Relaxed surfaces of Ga3AlP4 (P-43m)

Miller indices refer to the conventional cell with roughly a = 5.5 Å. A slab's termination, or an adsorbate's site, needn't be the most stable one. Unless it was free, the lattice is the bulk crystal's, which may come from another functional.

A (100) slab with CO added as an adsorbate (Al4CGa12OP16), relaxed in r2SCAN with the first 18 atoms held:
34
Lattice="5.46 5.46 0 -5.46 5.46 0 0 0 24.8599" pbc="T T F"
Ga -2.73 5.46 6.809
Ga 2.73 5.46 6.809
P -1.196 1.534 6.993
P 1.196 3.926 6.993
P -1.196 6.994 6.993
P 1.196 9.386 6.993
Al 0 0 8.423
Ga -2.73 2.73 8.45
Ga 2.73 2.73 8.45
Al 0 5.46 8.423
P 1.359 1.36 9.817
P -1.359 4.1 9.817
P 4.101 4.1 9.817
P 1.359 6.82 9.817
Ga 0 2.73 11.181
Ga -2.73 5.46 11.179
Ga 2.73 5.46 11.179
Ga 0 8.19 11.181
P -4.098 4.1 12.539
P 1.36 4.098 12.541
P 4.098 6.82 12.54
P -1.358 6.822 12.551
Ga -2.722 2.744 13.907
Ga 2.697 2.714 13.914
Al -0.01 5.433 13.939
Al -5.451 5.465 13.929
P 3.925 4.261 15.349
P -1.54 4.273 15.36
P -3.937 6.668 15.359
P 1.534 6.658 15.353
Ga 0.01 8.201 15.545
Ga -0.154 2.596 15.705
C 4.062 6.81 17.228
O 3.79 6.528 18.288
